Relaxed structures from a DFT study of interstitial H in amorphous InGaZnO4 of low density (5.53 g/cm³)

They can include metastable forms and reference structures, such as a clean host or a free molecule. Learned potentials proposed many of the starting structures, and made any amorphous part.

A periodic cell (Ga24HIn24O96Zn24, charge +1), relaxed in HSE06:
169
Lattice="13.1285 0 0 0 13.1285 0 0 0 13.1285" pbc="T T T"
O 1.769 11.817 0.014
O 7.743 0.103 0.142
Ga 11.551 0.254 0.111
O 2.818 2.291 0.11
Zn 6.23 3.541 0.126
Zn 0.114 10.732 0.316
Zn 1.514 0.705 0.359
O 1.398 7.505 0.414
In 5.714 9.908 0.513
O 11.291 11.522 0.455
O 0.449 4.091 0.731
Ga 6.09 0.377 0.783
O 6.141 7.98 0.818
O 3.639 9.639 0.832
In 9.938 6.581 0.909
Zn 10.024 10.008 0.925
O 5.27 11.868 1.034
O 12.916 0.959 1.134
O 2.875 5.205 1.066
Zn 9.453 2.855 1.204
O 5.875 5.169 1.156
O 8.101 10.53 1.241
O 10.629 4.551 1.252
Zn 12.658 7.982 1.363
In 3.28 11.602 1.543
O 10.769 8.439 1.645
Ga 2.291 8.672 1.552
Zn 3.965 1.894 1.855
Zn 12.953 2.635 1.914
O 0.724 9.713 1.891
Zn 1.358 6.005 1.972
O 2.67 0.399 2.082
Ga 4.347 5.033 2.178
O 5.769 1.172 2.398
O 8.707 6.452 2.513
In 6.691 6.959 2.55
O 12.867 6.592 2.765
O 3.983 3.442 2.983
O 2.39 7.589 3.03
O 9.583 2.698 3.091
H 10.857 8.308 3.129
O 4.779 6.385 3.343
In 7.703 10.75 3.257
Zn 10.854 4.186 3.353
O 12.661 3.494 3.498
O 3.034 10.826 3.462
O 7.143 8.809 3.567
Zn 1.803 0.22 3.78
Zn 1.116 10.319 3.803
O 5.877 11.582 3.872
Ga 5.99 0.328 3.993
O 10.944 8.103 4.144
Ga 3.648 7.467 4.331
Ga 12.743 7.351 4.399
O 7.749 0.439 4.463
Ga 8.831 1.957 4.539
In 9.222 6.763 4.487
O 9.276 11.016 4.518
O 1.786 1.885 4.649
O 7.133 6.35 4.639
Ga 4.407 10.715 4.661
O 0.895 12.018 4.745
O 10.435 5.206 4.946
O 0.542 8.843 4.877
O 4.586 0.971 4.982
In 3.624 2.972 4.968
Ga 0.554 3.194 4.957
O 4.63 8.899 4.984
Zn 10.135 9.532 5.312
O 1.963 4.322 5.419
O 7.875 3.205 5.52
Ga 6.876 4.784 5.452
In 6.658 8.527 5.563
Zn 9.025 12.531 5.666
O 9.953 1.107 5.763
O 5.154 4.308 5.77
O 13.014 6.292 5.91
O 3.091 6.851 6.019
O 8.752 8.165 6.026
O 4.297 11.509 6.32
O 12.529 3.23 6.383
Ga 1.608 5.795 6.394
Zn 0.237 9.371 6.63
O 6.923 10.419 6.628
Ga 1.009 12.325 6.551
Ga 4.144 0.317 6.66
O 11.374 9.862 6.735
In 11.418 5.02 6.78
In 11.428 1.631 7.084
O 3.882 2.414 7.129
O 7.653 5.187 7.119
O 12.482 12.942 7.069
O 2.36 0.265 7.169
Ga 8.238 3.449 7.397
Ga 5.129 3.725 7.523
O 6.208 7.7 7.451
O 1.289 10.75 7.51
O 10.022 3.406 7.716
In 4.318 7.019 7.744
Ga 5.648 11.344 7.696
Zn 11.227 11.652 7.657
O 9.257 11.924 7.652
O 10.471 6.698 7.803
In 8.223 7.009 7.864
Ga 8.246 10.348 7.904
O 5.421 0.062 7.985
Zn 2.263 1.997 7.973
O 6.645 2.891 8.146
O 1.555 5.734 8.27
In 11.064 8.677 8.436
O 0.071 8.535 8.465
O 4.526 5.114 8.564
Zn 2.907 10.223 8.609
O 2.972 8.218 8.735
O 8.945 8.902 8.79
O 11.957 4.866 8.951
O 0.981 2.562 9.074
Ga 1.372 7.408 9.057
O 4.713 10.554 9.103
O 11.445 1.344 9.163
O 7.146 11.096 9.19
Zn 5.895 1.546 9.303
Zn 0.321 10.441 9.36
O 11.55 10.658 9.351
Zn 8.438 12.629 9.406
Ga 10.618 6.016 9.637
In 10.762 3.158 9.812
In 0.726 4.446 9.819
O 8.718 6.172 9.762
Zn 5.993 9.506 10.086
O 1.918 10.879 10.214
O 4.385 2.533 10.297
O 8.794 2.819 10.32
O 7.041 0.477 10.413
In 0.012 1.28 10.436
O 11.005 7.697 10.391
In 4.339 4.641 10.58
Zn 5.67 12.144 10.581
O 0.785 6.931 10.757
O 6.729 7.981 10.821
In 8.786 8.04 11.014
O 9.422 12.454 11.093
O 12.593 3.232 11.193
O 10.474 4.859 11.181
O 1.843 0.8 11.345
O 2.246 4.572 11.337
In 11.118 11.124 11.329
In 8.346 4.642 11.358
Ga 2.377 12.131 11.385
O 6.239 4.725 11.529
O 4.142 6.537 11.479
O 4.111 12.808 11.47
Ga 12.474 7.83 11.584
O 12.341 12.879 11.603
Ga 3.822 1.528 11.738
In 8.559 1.378 11.816
O 6.298 10.653 11.785
O 12.62 9.616 11.923
O 9.502 9.771 12.008
Zn 2.375 6.742 12.072
In 6.043 6.678 12.368
In 8.141 11.393 12.396
O 8.48 6.542 12.529
In 11.893 4.531 12.719
O 11.878 6.697 12.927
O 5.304 1.804 12.989
O 8.102 3.191 12.988
O 10.325 1.571 13.055
Ga 2.087 3.945 13.075

A periodic cell (Ga24HIn24O96Zn24, charge +1), relaxed in r2SCAN:
169
Lattice="13.1285 0 0 0 13.1285 0 0 0 13.1285" pbc="T T T"
Ga 11.515 0.303 0.044
O 2.827 2.284 0.111
Zn 6.14 3.549 0.051
O 1.654 11.835 0.056
O 7.75 0.165 0.155
Zn 1.456 0.74 0.348
Zn 13.12 10.735 0.341
H 12.609 6.449 0.414
O 1.292 7.544 0.351
O 11.169 11.57 0.402
In 5.638 9.929 0.484
Ga 6.035 0.424 0.69
O 0.318 3.865 0.662
In 9.923 6.5 0.769
O 6.064 7.988 0.767
O 3.521 9.681 0.802
Zn 9.841 10 0.774
O 10.748 8.409 1.045
O 5.22 11.916 0.977
O 2.725 5.218 1.077
O 5.78 5.174 1.061
O 12.861 0.899 1.156
Zn 9.267 2.905 1.249
O 7.987 10.562 1.153
O 10.55 4.519 1.272
Ga 2.118 8.743 1.499
In 3.232 11.647 1.53
Zn 3.871 1.925 1.892
Zn 12.956 2.519 2.037
Zn 1.319 6.171 2.009
O 0.565 9.789 2.015
O 2.604 0.435 2.1
Ga 4.269 5.071 2.129
O 5.706 1.233 2.309
Zn 12.173 8.477 2.258
O 8.707 6.502 2.403
In 6.679 6.998 2.501
O 12.829 6.679 2.823
O 3.946 3.487 2.971
O 2.375 7.67 2.983
O 9.601 2.672 3.075
In 7.724 10.813 3.211
Zn 10.847 4.211 3.343
O 4.758 6.409 3.298
O 12.662 3.529 3.515
O 7.196 8.849 3.499
O 3.032 10.856 3.453
O 5.858 11.61 3.786
Zn 1.863 0.21 3.851
Ga 5.954 0.358 3.905
Zn 1.191 10.333 3.947
O 11.091 8.218 4.125
In 9.336 6.943 4.326
Ga 3.632 7.505 4.296
O 7.722 0.427 4.39
Ga 8.81 1.94 4.513
O 9.313 11.043 4.477
O 7.203 6.412 4.574
Ga 12.727 7.343 4.551
Ga 4.426 10.735 4.63
O 1.784 1.904 4.659
O 4.538 0.977 4.907
O 10.436 5.291 4.891
O 4.66 8.917 4.935
O 1.025 12.033 4.893
In 3.616 3.017 4.979
Ga 0.567 3.224 4.984
O 0.663 8.804 4.964
Zn 10.261 9.59 5.257
O 1.974 4.377 5.388
Ga 6.927 4.84 5.372
O 7.868 3.215 5.471
In 6.708 8.547 5.502
O 9.927 1.089 5.734
O 5.194 4.364 5.707
Zn 9.005 12.514 5.658
O 13.036 6.275 6.014
O 3.112 6.882 6.002
O 8.81 8.227 5.984
O 4.317 11.531 6.285
O 12.502 3.259 6.366
Ga 1.655 5.805 6.441
O 6.973 10.464 6.547
Ga 4.175 0.357 6.627
Zn 0.297 9.424 6.685
O 11.433 9.889 6.748
Ga 1.125 12.395 6.698
In 11.386 5.037 6.76
In 11.445 1.615 7.018
O 3.962 2.444 7.11
O 7.635 5.2 7.081
O 12.549 12.963 7.108
Ga 8.233 3.46 7.349
O 2.488 0.281 7.394
O 6.264 7.763 7.42
Ga 5.197 3.78 7.461
O 1.316 10.782 7.612
Ga 5.696 11.364 7.632
O 9.29 11.929 7.627
O 10.016 3.423 7.652
In 4.371 7.067 7.717
Zn 11.276 11.674 7.66
O 10.508 6.709 7.822
In 8.29 7.017 7.786
Ga 8.297 10.326 7.837
O 5.534 0.093 7.879
O 6.668 2.916 8.151
O 1.618 5.726 8.314
Zn 2.691 1.963 8.458
O 4.555 5.139 8.521
O 0.114 8.536 8.502
In 11.113 8.672 8.458
Zn 2.924 10.26 8.637
O 3.021 8.253 8.734
O 8.984 8.893 8.767
O 1.018 2.505 8.969
O 11.947 4.845 8.951
O 11.349 1.273 9.086
Ga 1.433 7.413 9.095
O 4.73 10.66 9.091
O 7.189 11.047 9.137
Zn 5.928 1.522 9.235
O 11.562 10.664 9.347
Zn 8.414 12.625 9.359
Zn 0.324 10.369 9.505
In 10.705 3.117 9.723
Ga 10.654 6.005 9.69
O 8.739 6.16 9.714
In 0.706 4.377 9.787
Zn 6.007 9.515 10.017
O 4.184 2.428 10.095
O 8.711 2.791 10.227
In 13.122 1.186 10.264
O 1.951 10.791 10.301
O 6.967 0.414 10.398
In 4.245 4.616 10.513
O 11.036 7.669 10.482
Zn 5.534 12.119 10.5
O 6.678 7.953 10.732
O 0.83 6.96 10.781
In 8.747 8.05 10.943
O 12.538 3.082 11.053
O 9.394 12.559 11.068
In 8.268 4.638 11.243
O 10.415 4.765 11.189
O 1.797 0.79 11.328
O 2.209 4.481 11.32
In 11.058 11.144 11.299
O 6.157 4.676 11.434
O 4.085 6.513 11.442
Ga 2.312 12.102 11.438
O 4.049 12.78 11.506
O 12.313 12.88 11.557
Ga 3.755 1.507 11.686
Ga 12.552 7.842 11.685
O 6.204 10.651 11.726
In 8.519 1.411 11.773
O 12.626 9.659 11.88
O 9.376 9.85 11.86
Zn 2.374 6.77 12.117
In 5.997 6.665 12.311
In 8.027 11.468 12.291
O 8.396 6.515 12.447
In 11.65 3.928 12.722
O 5.334 1.811 12.775
O 11.988 6.381 12.798
O 10.429 1.8 12.965
O 8.042 3.211 12.954
Ga 1.984 3.917 13.081

A periodic cell (Ga24HIn24O96Zn24, charge +1), relaxed in HSE06:
169
Lattice="13.1285 0 0 0 13.1285 0 0 0 13.1285" pbc="T T T"
O 1.685 11.821 0.043
O 7.745 0.152 0.134
Ga 11.519 0.29 0.068
O 2.784 2.299 0.094
Zn 6.179 3.554 0.069
Zn 0.014 10.732 0.324
Zn 1.467 0.725 0.351
H 12.67 6.52 0.361
O 1.334 7.51 0.354
O 11.192 11.558 0.405
In 5.635 9.917 0.476
Ga 6.066 0.393 0.747
O 0.32 3.907 0.661
In 9.905 6.516 0.806
O 6.085 7.993 0.783
O 3.534 9.679 0.805
Zn 9.872 10.008 0.774
O 5.237 11.887 1.003
O 2.746 5.192 1.112
O 5.805 5.185 1.087
O 10.738 8.397 1.076
O 12.87 0.897 1.163
Zn 9.319 2.876 1.23
O 8.016 10.565 1.166
O 10.553 4.539 1.252
Ga 2.139 8.725 1.484
In 3.249 11.637 1.534
Zn 3.943 1.912 1.83
Zn 12.954 2.547 1.999
Zn 1.345 6.178 2.016
O 0.582 9.763 1.985
O 2.643 0.427 2.075
Ga 4.295 5.056 2.141
Zn 12.189 8.452 2.255
O 5.758 1.187 2.364
O 8.699 6.507 2.433
In 6.676 6.989 2.52
O 12.85 6.675 2.833
O 3.996 3.457 2.957
O 2.398 7.683 2.984
O 9.584 2.684 3.079
In 7.724 10.77 3.21
O 4.761 6.399 3.309
Zn 10.84 4.194 3.361
O 12.653 3.511 3.513
O 7.164 8.833 3.519
O 3.046 10.868 3.463
Zn 1.829 0.217 3.802
O 5.891 11.591 3.828
Zn 1.189 10.306 3.904
Ga 5.983 0.334 3.954
O 11.076 8.18 4.138
Ga 3.642 7.499 4.299
O 7.737 0.441 4.444
In 9.325 6.911 4.356
Ga 8.819 1.95 4.527
O 9.299 11.026 4.472
O 1.791 1.908 4.62
O 7.199 6.391 4.587
Ga 12.715 7.324 4.554
Ga 4.438 10.724 4.638
O 0.936 12.022 4.789
O 4.577 0.973 4.945
In 3.643 2.989 4.942
O 10.445 5.282 4.911
O 0.641 8.793 4.948
Ga 0.567 3.215 4.965
O 4.657 8.908 4.951
Zn 10.25 9.569 5.244
O 1.986 4.325 5.433
Ga 6.918 4.83 5.397
O 7.886 3.226 5.486
In 6.7 8.535 5.519
Zn 9.02 12.516 5.643
O 9.952 1.094 5.726
O 5.194 4.331 5.718
O 13.041 6.245 6.001
O 3.114 6.857 5.996
O 8.793 8.205 5.986
O 4.323 11.517 6.296
O 12.516 3.238 6.367
Ga 1.657 5.785 6.433
Ga 4.169 0.326 6.633
O 6.947 10.435 6.583
Ga 1.048 12.342 6.591
Zn 0.267 9.407 6.665
O 11.408 9.881 6.748
In 11.394 5.021 6.767
In 11.44 1.615 7.023
O 3.923 2.441 7.095
O 7.635 5.198 7.099
O 12.509 12.947 7.067
O 2.402 0.288 7.188
Ga 8.225 3.461 7.362
O 6.249 7.726 7.415
Ga 5.165 3.765 7.475
O 1.308 10.778 7.558
O 9.266 11.929 7.625
O 10.011 3.422 7.664
In 4.361 7.047 7.71
Ga 5.682 11.355 7.661
Zn 11.243 11.665 7.66
O 10.505 6.707 7.815
In 8.281 7.014 7.792
O 5.462 0.077 7.942
Ga 8.281 10.332 7.853
Zn 2.339 2.034 7.994
O 6.648 2.9 8.13
O 1.599 5.732 8.305
In 11.094 8.676 8.448
O 4.539 5.133 8.53
O 0.096 8.543 8.486
Zn 2.917 10.251 8.627
O 3.011 8.243 8.702
O 8.974 8.892 8.76
O 0.977 2.554 9.02
O 11.948 4.855 8.953
O 11.396 1.307 9.09
Ga 1.419 7.423 9.061
O 4.722 10.641 9.107
O 7.175 11.057 9.148
Zn 5.883 1.56 9.282
O 11.55 10.665 9.347
Zn 0.318 10.401 9.444
Zn 8.392 12.634 9.368
In 10.721 3.131 9.726
Ga 10.639 6.014 9.666
O 8.733 6.174 9.718
In 0.704 4.425 9.815
Zn 6.008 9.528 10.05
In 13.118 1.222 10.326
O 4.329 2.523 10.259
O 8.746 2.799 10.251
O 1.932 10.849 10.256
O 6.97 0.441 10.404
In 4.288 4.634 10.539
O 11.027 7.677 10.451
Zn 5.54 12.142 10.512
O 0.826 6.988 10.752
O 6.697 7.979 10.779
In 8.757 8.05 10.952
O 12.535 3.124 11.078
O 9.385 12.54 11.068
O 10.423 4.791 11.171
O 1.782 0.791 11.335
O 2.198 4.554 11.34
In 8.292 4.639 11.263
In 11.06 11.152 11.297
Ga 2.321 12.125 11.423
O 6.202 4.715 11.47
O 4.119 6.515 11.457
O 4.049 12.816 11.507
Ga 12.534 7.86 11.628
O 12.292 12.891 11.565
Ga 3.771 1.538 11.724
O 6.209 10.673 11.746
In 8.543 1.401 11.777
O 12.615 9.661 11.873
O 9.388 9.85 11.861
Zn 2.374 6.75 12.075
In 6.02 6.676 12.332
In 8.04 11.454 12.306
O 8.436 6.524 12.453
In 11.687 4.065 12.708
O 12.016 6.419 12.781
O 8.062 3.198 12.947
O 10.406 1.748 12.988
O 5.273 1.816 12.954
Ga 1.988 3.939 13.086

A periodic cell (Ga24HIn24O96Zn24, charge -1), relaxed in r2SCAN:
169
Lattice="13.1285 0 0 0 13.1285 0 0 0 13.1285" pbc="T T T"
O 1.645 11.782 0.025
Ga 11.477 0.293 0.074
O 2.802 2.26 0.112
Zn 6.112 3.571 0.075
O 7.621 0.171 0.218
Zn 1.441 0.701 0.292
O 1.237 7.588 0.279
Zn 13.101 10.681 0.378
O 11.197 11.544 0.442
In 5.587 9.955 0.615
Ga 5.897 0.445 0.691
O 0.414 4.037 0.736
O 2.807 5.367 0.832
In 10.038 6.501 0.796
O 6.119 8.028 0.804
Zn 9.757 9.979 0.912
O 12.861 1.09 1
O 10.808 8.469 1.002
O 3.479 9.603 0.961
O 5.072 11.938 0.986
O 5.78 5.215 1.062
Zn 9.287 2.849 1.263
O 10.56 4.447 1.327
Zn 0.461 5.994 1.313
O 7.976 10.635 1.298
Ga 2.05 8.608 1.603
In 3.115 11.585 1.609
Zn 3.689 1.949 1.941
O 2.47 0.399 2.086
Zn 12.95 2.575 2.06
Ga 4.202 5.199 2.058
O 0.54 9.768 2.054
O 5.5 1.263 2.289
O 8.782 6.639 2.403
Zn 12.082 8.532 2.374
In 6.733 7.09 2.561
O 12.743 6.72 2.824
O 3.801 3.607 2.902
O 9.498 2.654 3.114
H 11.702 13.08 3.091
O 4.752 6.503 3.25
O 2.279 7.765 3.175
Zn 10.765 4.115 3.425
In 7.806 11.034 3.398
O 12.642 3.583 3.533
O 7.244 8.976 3.593
O 2.959 10.943 3.593
Zn 1.592 0.178 3.785
Ga 5.907 0.338 3.821
O 5.79 11.587 3.765
O 7.732 0.276 3.947
Zn 1.155 10.246 4.006
O 11.12 8.2 4.222
Zn 10.719 12.638 4.195
Ga 3.628 7.527 4.326
O 9.668 11.028 4.268
In 9.38 6.931 4.363
Ga 8.772 1.714 4.491
O 1.77 1.932 4.451
O 7.251 6.335 4.542
Ga 12.793 7.3 4.558
Ga 4.411 10.726 4.677
O 0.729 12.001 4.791
In 3.645 3.006 4.903
O 4.646 1.036 4.952
Ga 0.552 3.196 4.984
O 10.384 5.224 4.961
O 4.665 8.918 5.023
O 0.62 8.774 5.091
Ga 7.016 4.74 5.337
Zn 10.288 9.59 5.355
O 10.11 0.894 5.48
O 7.858 3.019 5.493
O 1.99 4.216 5.595
In 6.743 8.6 5.564
O 5.261 4.301 5.664
O 13.059 6.16 5.984
O 3.135 6.813 6.017
O 8.836 8.203 6.01
O 4.38 11.557 6.313
O 12.479 3.154 6.365
Ga 1.674 5.759 6.476
Ga 4.189 0.35 6.629
Ga 1.058 12.3 6.59
O 7.015 10.454 6.669
In 11.394 4.967 6.79
Zn 0.259 9.39 6.823
O 11.417 9.87 6.882
In 11.36 1.518 7.009
O 7.764 5.136 7.018
O 2.38 0.351 7.068
O 3.925 2.444 7.073
O 12.535 12.901 7.147
Ga 8.22 3.367 7.356
Ga 5.176 3.759 7.435
O 6.294 7.678 7.408
O 1.485 10.723 7.395
O 10.005 3.262 7.645
In 4.38 7.074 7.727
Ga 5.693 11.353 7.71
In 8.321 6.985 7.799
Zn 11.286 11.655 7.848
Zn 2.317 2.077 7.949
O 10.549 6.689 7.861
O 5.426 0.08 8
Ga 8.327 10.404 7.987
O 9.384 11.909 8.007
O 6.635 2.901 8.155
O 1.59 5.688 8.343
O 4.564 5.132 8.488
In 11.11 8.659 8.586
Zn 2.875 10.222 8.604
O 0.14 8.528 8.653
O 3.009 8.198 8.773
O 8.964 8.871 8.83
O 0.941 2.513 9
O 11.914 4.768 8.965
O 11.358 1.232 9.113
O 4.691 10.552 9.09
Ga 1.442 7.345 9.178
Zn 5.864 1.551 9.305
O 7.114 11.071 9.254
O 11.607 10.595 9.507
Zn 8.426 12.677 9.481
Ga 10.659 5.978 9.726
O 8.74 6.127 9.726
In 10.69 3.057 9.762
In 0.687 4.387 9.857
Zn 5.97 9.492 10.101
Zn 0.271 10.057 10.05
O 4.283 2.502 10.156
In 13.113 1.157 10.309
O 8.696 2.769 10.267
O 1.948 10.825 10.257
O 6.969 0.455 10.438
In 4.293 4.626 10.498
Zn 5.593 12.104 10.523
O 11.051 7.611 10.572
O 0.822 6.798 10.839
O 6.699 7.943 10.785
In 8.769 8.026 10.996
O 12.558 3.064 11.14
O 10.416 4.715 11.185
O 9.347 12.552 11.236
O 1.804 0.769 11.325
O 2.26 4.405 11.284
In 8.28 4.627 11.291
O 4.127 6.543 11.398
In 10.975 11.136 11.388
Ga 2.359 12.092 11.428
O 6.184 4.704 11.454
O 4.074 12.804 11.454
O 12.283 12.859 11.589
Ga 3.758 1.536 11.651
O 6.153 10.632 11.824
In 8.445 1.411 11.851
Ga 12.604 7.673 11.92
O 12.687 9.546 11.901
O 9.323 9.837 11.952
Zn 2.463 6.699 12.216
In 6.016 6.668 12.363
In 7.972 11.454 12.42
O 8.453 6.494 12.494
O 5.319 1.846 12.744
In 11.703 4.059 12.747
O 10.328 1.721 13.008
O 8.016 3.224 13
O 12.012 6.261 12.969
Ga 2.077 3.928 13.065

A periodic cell (Ga24HIn24O96Zn24, charge -1), relaxed in HSE06:
169
Lattice="13.1285 0 0 0 13.1285 0 0 0 13.1285" pbc="T T T"
O 1.655 11.79 0.022
Ga 11.478 0.28 0.078
O 2.779 2.267 0.105
Zn 6.131 3.561 0.07
O 7.586 0.149 0.189
Zn 1.437 0.697 0.299
O 1.258 7.571 0.287
Zn 13.123 10.671 0.362
O 11.228 11.531 0.423
In 5.495 9.919 0.532
Ga 5.882 0.414 0.699
O 0.414 4.061 0.714
O 2.817 5.349 0.845
In 10.018 6.507 0.808
O 6.109 8.035 0.805
O 3.436 9.615 0.906
Zn 9.83 10.004 0.91
O 12.853 1.092 0.993
O 5.78 5.21 1.05
O 10.803 8.446 1.031
O 5.068 11.896 0.986
Zn 9.318 2.841 1.247
O 10.574 4.455 1.291
Zn 0.477 6.007 1.321
O 8.065 10.656 1.319
Ga 2.047 8.607 1.598
In 3.113 11.589 1.608
Zn 3.703 1.947 1.927
Zn 12.934 2.608 2.016
O 0.543 9.761 2.043
O 2.474 0.394 2.084
Ga 4.218 5.185 2.058
O 5.49 1.215 2.297
O 8.767 6.64 2.412
Zn 12.098 8.513 2.377
In 6.731 7.118 2.572
O 12.786 6.725 2.848
O 3.829 3.595 2.91
O 9.48 2.689 3.113
H 11.681 13.05 3.1
O 4.754 6.506 3.236
O 2.311 7.836 3.192
Zn 10.767 4.109 3.442
In 7.811 11.005 3.384
O 12.636 3.564 3.528
O 7.238 8.967 3.612
O 2.999 10.914 3.567
Zn 1.6 0.195 3.789
Ga 5.926 0.34 3.842
O 5.828 11.592 3.791
O 7.743 0.309 3.956
Zn 1.194 10.22 4
O 11.102 8.172 4.224
Zn 10.679 12.64 4.219
Ga 3.649 7.528 4.329
O 9.636 11.024 4.303
In 9.364 6.912 4.37
Ga 8.768 1.744 4.49
O 1.775 1.939 4.473
O 7.244 6.326 4.534
Ga 12.774 7.301 4.579
Ga 4.438 10.721 4.667
O 0.787 11.982 4.786
In 3.644 3.006 4.907
O 4.66 1.044 4.965
Ga 0.553 3.206 4.974
O 10.397 5.235 4.97
O 4.684 8.915 5.027
O 0.59 8.781 5.097
Ga 6.998 4.749 5.344
Zn 10.279 9.567 5.353
O 10.108 0.935 5.483
O 7.854 3.043 5.492
O 1.989 4.232 5.568
In 6.747 8.6 5.581
O 5.251 4.301 5.673
O 13.059 6.158 5.992
O 3.142 6.811 6.016
O 8.822 8.177 6.012
O 4.386 11.557 6.299
O 12.483 3.163 6.36
Ga 1.676 5.76 6.467
Ga 4.187 0.341 6.623
Ga 1.048 12.294 6.585
O 7.005 10.436 6.692
In 11.399 4.971 6.794
Zn 0.244 9.403 6.828
O 11.396 9.858 6.891
In 11.37 1.53 6.999
O 7.76 5.147 7.017
O 2.38 0.337 7.058
O 3.913 2.452 7.075
O 12.509 12.895 7.098
Ga 8.219 3.383 7.344
Ga 5.165 3.76 7.439
O 6.284 7.661 7.407
O 1.461 10.733 7.422
O 9.999 3.274 7.647
In 4.375 7.064 7.724
Ga 5.68 11.348 7.71
In 8.316 6.985 7.804
Zn 11.275 11.649 7.841
Zn 2.306 2.046 7.943
O 10.544 6.689 7.865
O 5.407 0.072 8.004
Ga 8.318 10.408 8.001
O 9.373 11.905 8.016
O 6.635 2.913 8.144
O 1.577 5.687 8.333
O 4.557 5.133 8.496
In 11.098 8.661 8.589
Zn 2.865 10.209 8.62
O 0.126 8.524 8.654
O 3.001 8.178 8.762
O 8.957 8.869 8.828
O 0.967 2.511 9.032
O 11.917 4.773 8.962
O 11.398 1.269 9.094
O 4.691 10.532 9.077
Ga 1.428 7.342 9.163
Zn 5.863 1.562 9.292
O 7.102 11.077 9.257
O 11.599 10.595 9.509
Zn 8.415 12.67 9.493
In 10.692 3.066 9.749
Ga 10.649 5.983 9.71
O 8.733 6.136 9.728
In 0.694 4.382 9.84
Zn 0.266 10.057 10.045
Zn 5.981 9.497 10.1
O 4.298 2.52 10.19
In 13.109 1.184 10.337
O 8.724 2.76 10.291
O 1.945 10.82 10.272
O 6.966 0.476 10.431
In 4.308 4.635 10.505
Zn 5.606 12.12 10.527
O 11.046 7.61 10.558
O 0.824 6.818 10.833
O 6.707 7.96 10.826
In 8.77 8.02 11.004
O 12.552 3.091 11.143
O 10.414 4.724 11.161
O 9.324 12.524 11.246
O 1.798 0.763 11.323
O 2.257 4.434 11.278
In 8.29 4.615 11.293
O 4.148 6.532 11.418
In 10.965 11.146 11.376
Ga 2.36 12.097 11.425
O 4.07 12.81 11.446
O 6.201 4.708 11.45
O 12.259 12.875 11.574
Ga 3.757 1.538 11.662
O 6.161 10.641 11.822
In 8.446 1.391 11.858
Ga 12.593 7.677 11.89
O 12.686 9.539 11.893
O 9.337 9.827 11.947
Zn 2.464 6.691 12.199
In 6.03 6.656 12.376
O 8.468 6.486 12.49
In 7.981 11.423 12.459
In 11.725 4.149 12.713
O 5.285 1.839 12.794
O 10.282 1.65 13.035
O 8.025 3.212 12.988
O 12.003 6.293 12.963
Ga 2.08 3.938 13.055
